Relaxed structures: Pm-3m TiRu(110) on Pbcn CaNb2O6(010)

6 cells of TiRu(110) on 1 of CaNb2O6(010), with [1-11] along [001]; the film is strained by −0.2% and −1.9% in the plane and +1.0% along its normal. The learned potential PET-MAD placed the film on the substrate, for up to three pairs of terminations. DFT then relaxed up to 6 Å on each side of the interface, with the rest of the substrate held and the rest of the film rigid, and the same atoms of each slab alone.

The interface (14 Ca, 28 Nb, 84 O, 36 Ru and 36 Ti atoms), relaxed in r2SCAN+rVV10:
198
Lattice="5.2063 0 0 0 14.9812 0 0 0 46.08" pbc="T T F"
O 0.32 1.59 7.096
O 2.274 13.392 7.098
O 4.796 6.008 7.342
O 3.007 8.973 7.338
O 2.954 3.638 7.536
O 4.852 11.348 7.535
Nb 1.454 2.492 8.121
Ca 1.3 7.485 8.106
Nb 1.143 12.488 8.126
Ca 3.902 14.978 8.3
Nb 4.035 4.93 8.523
Nb 3.771 10.048 8.519
O 0.427 3.802 9.04
O 2.174 11.177 9.04
O 2.224 1.213 9.133
O 0.377 13.768 9.139
O 2.556 5.975 9.189
O 0.049 9.008 9.182
O 5.184 6.03 10.033
O 2.627 8.95 10.03
O 4.765 1.37 10.161
O 3.041 13.609 10.158
O 3.139 3.835 10.433
O 4.67 11.148 10.433
Nb 1.456 5.067 10.741
Nb 1.146 9.915 10.738
Ca 1.302 -0.001 10.943
Ca 3.904 7.488 11.259
Nb 4.148 2.488 11.415
Nb 3.663 12.495 11.414
O 0.608 3.67 11.772
O 1.998 11.311 11.77
O 2.091 6.205 11.957
O 0.514 8.775 11.954
O 2.679 1.481 12.123
O 5.131 13.501 12.124
O 0.059 1.481 12.9
O 2.544 13.5 12.9
O 4.716 6.162 13.052
O 3.093 8.819 13.052
O 3.25 3.636 13.302
O 4.56 11.345 13.302
Nb 1.562 2.472 13.585
Nb 1.041 12.509 13.585
Ca 1.302 7.491 13.798
Ca 3.905 0 14.092
Nb 4.165 5.018 14.305
Nb 3.644 9.963 14.305
O 0.647 3.854 14.588
O 1.956 11.127 14.588
O 2.113 1.329 14.838
O 0.49 13.652 14.838
O 2.663 6.01 14.989
O 5.147 8.972 14.989
O 0.059 6.01 15.769
O 2.544 8.972 15.769
O 4.716 1.329 15.92
O 3.093 13.652 15.92
O 3.25 3.854 16.17
O 4.56 11.127 16.17
Nb 1.562 5.018 16.453
Nb 1.041 9.963 16.453
Ca 1.302 0 16.666
Ca 3.905 7.491 16.96
Nb 4.165 2.472 17.173
Nb 3.644 12.509 17.173
O 0.647 3.636 17.456
O 1.956 11.345 17.456
O 2.113 6.162 17.706
O 0.49 8.819 17.706
O 2.663 1.481 17.858
O 5.147 13.5 17.858
O 0.059 1.481 18.637
O 2.544 13.5 18.637
O 4.716 6.162 18.789
O 3.093 8.819 18.789
O 3.25 3.636 19.038
O 4.56 11.345 19.038
Nb 1.562 2.472 19.322
Nb 1.041 12.509 19.322
Ca 1.302 7.491 19.535
Ca 3.905 0 19.828
Nb 4.165 5.018 20.041
Nb 3.644 9.963 20.041
O 0.647 3.854 20.324
O 1.956 11.127 20.324
O 2.113 1.329 20.574
O 0.49 13.652 20.574
O 2.663 6.01 20.726
O 5.147 8.972 20.726
O 0.056 6.011 21.52
O 2.562 8.971 21.492
O 4.744 1.287 21.619
O 3.227 3.816 21.84
O 3.128 13.652 21.77
O 4.614 11.189 21.986
Nb 1.566 5.023 22.142
Nb 1.071 9.998 22.209
Ca 1.238 14.836 22.444
Ca 3.936 7.539 22.713
Nb 4.099 2.413 22.825
Nb 3.651 12.502 23.046
O 0.585 3.653 23.186
O 2.063 11.284 23.198
O 2.205 6.058 23.445
O 0.534 8.789 23.398
O 2.599 1.416 23.539
O 4.983 13.654 23.853
O 5.178 1.503 24.338
O 2.329 13.524 24.455
O 3.174 3.572 24.636
O 4.775 6.27 24.637
O 3.118 8.694 24.562
Nb 1.444 2.602 24.869
O 4.648 11.469 24.918
Ca 1.427 7.394 25.207
Ca 3.64 0.147 25.279
Nb 0.937 12.656 25.452
Nb 4.136 4.919 25.635
Nb 3.78 9.875 25.742
O 2.154 11.201 25.97
O 0.535 3.831 26.099
O 0.289 9.118 26.121
O 1.95 1.725 26.502
O 0.124 14.193 26.538
O 2.568 5.64 26.604
Ti 0.47 1.167 27.922
Ti 2.183 3.832 27.874
Ti 0.43 8.778 27.945
Ti 2.192 11.255 27.896
Ru 4.77 3.817 28.109
Ti 3.84 6.405 28.113
Ru 1.423 13.655 28.13
Ti 3.97 13.678 28.05
Ru 3.186 1.212 28.158
Ru 1.19 6.333 28.191
Ru 3.069 8.84 28.245
Ru 4.795 11.282 28.293
Ti 2.215 0.032 30.212
Ru 4.831 0.011 30.229
Ru 1.329 2.512 30.18
Ti 3.933 2.517 30.169
Ti 0.454 4.996 30.201
Ru 3.046 4.997 30.221
Ti 2.137 7.518 30.277
Ru 4.768 7.503 30.314
Ru 1.326 10.005 30.326
Ti 3.923 10.013 30.275
Ti 0.49 12.494 30.258
Ru 3.063 12.515 30.294
Ti 0.463 1.271 32.403
Ru 3.068 1.268 32.418
Ti 2.195 3.753 32.404
Ru 4.798 3.756 32.421
Ru 1.327 6.246 32.441
Ti 3.926 6.25 32.42
Ti 0.45 8.759 32.443
Ti 2.197 11.255 32.438
Ru 1.333 13.759 32.444
Ti 3.935 13.754 32.418
Ru 3.058 8.752 32.47
Ru 4.796 11.259 32.469
Ti 2.194 0.016 34.617
Ru 4.8 0.015 34.592
Ru 1.329 2.512 34.592
Ti 3.929 2.513 34.617
Ti 0.459 5.01 34.617
Ru 3.064 5.009 34.592
Ti 2.194 7.507 34.617
Ru 4.8 7.506 34.592
Ru 1.329 10.003 34.592
Ti 3.929 10.004 34.617
Ti 0.459 12.501 34.617
Ru 3.064 12.5 34.592
Ti 0.462 1.269 36.841
Ru 3.065 1.264 36.775
Ti 2.198 3.766 36.841
Ru 4.8 3.761 36.775
Ru 1.329 6.258 36.775
Ti 3.933 6.263 36.841
Ti 0.462 8.76 36.841
Ru 3.065 8.754 36.775
Ti 2.198 11.257 36.841
Ru 4.8 11.251 36.775
Ru 1.329 13.748 36.775
Ti 3.933 13.754 36.841
Ru 4.803 0.014 38.826
Ru 1.332 2.511 38.826
Ru 3.067 5.008 38.826
Ru 4.803 7.505 38.826
Ru 1.332 10.002 38.826
Ru 3.067 12.498 38.826
Ti 2.199 0.021 39
Ti 3.934 2.518 39
Ti 0.463 5.015 39
Ti 2.199 7.512 39
Ti 3.934 10.008 39
Ti 0.463 12.505 39

The strained slab of Pm-3m TiRu(110) alone (36 Ru and 36 Ti atoms), relaxed in r2SCAN+rVV10:
72
Lattice="5.2063 0 0 0 14.9812 0 0 0 24" pbc="T T F"
Ti 0.457 1.258 6.512
Ti 2.191 3.754 6.513
Ti 3.927 6.253 6.512
Ti 0.456 8.748 6.512
Ti 2.192 11.246 6.512
Ti 3.926 13.742 6.513
Ru 3.058 1.26 6.689
Ru 4.795 3.755 6.689
Ru 1.322 6.254 6.689
Ru 3.06 8.749 6.689
Ru 4.794 11.247 6.689
Ru 1.324 13.743 6.689
Ti 2.192 0.011 8.699
Ru 4.795 0.011 8.741
Ru 1.324 2.507 8.742
Ti 3.927 2.507 8.699
Ti 0.456 5.004 8.699
Ru 3.059 5.004 8.741
Ti 2.192 7.501 8.699
Ru 4.795 7.501 8.742
Ru 1.324 9.998 8.742
Ti 3.927 9.998 8.699
Ti 0.456 12.495 8.699
Ru 3.059 12.495 8.742
Ti 0.456 1.259 10.903
Ru 3.059 1.259 10.915
Ti 2.192 3.756 10.903
Ru 4.795 3.756 10.915
Ru 1.324 6.253 10.915
Ti 3.927 6.253 10.903
Ti 0.456 8.75 10.903
Ru 3.059 8.749 10.915
Ti 2.192 11.246 10.903
Ru 4.795 11.246 10.915
Ru 1.324 13.743 10.915
Ti 3.927 13.743 10.903
Ti 2.19 0.011 13.092
Ru 4.796 0.01 13.067
Ru 1.325 2.507 13.067
Ti 3.925 2.508 13.092
Ti 0.454 5.005 13.092
Ru 3.06 5.003 13.067
Ti 2.19 7.501 13.092
Ru 4.796 7.5 13.067
Ru 1.325 9.997 13.067
Ti 3.925 9.998 13.092
Ti 0.454 12.495 13.092
Ru 3.06 12.494 13.067
Ru 3.061 1.258 15.25
Ru 4.796 3.755 15.25
Ru 1.325 6.252 15.25
Ru 3.061 8.749 15.25
Ru 4.796 11.246 15.25
Ru 1.325 13.743 15.25
Ti 0.458 1.264 15.316
Ti 2.193 3.761 15.316
Ti 3.929 6.258 15.316
Ti 0.458 8.754 15.316
Ti 2.193 11.251 15.316
Ti 3.929 13.748 15.316
Ru 4.799 0.009 17.3
Ru 1.328 2.505 17.3
Ru 3.063 5.002 17.3
Ru 4.799 7.499 17.3
Ru 1.328 9.996 17.3
Ru 3.063 12.493 17.3
Ti 2.195 0.015 17.474
Ti 3.93 2.512 17.474
Ti 0.459 5.009 17.474
Ti 2.195 7.506 17.474
Ti 3.93 10.003 17.474
Ti 0.459 12.5 17.474
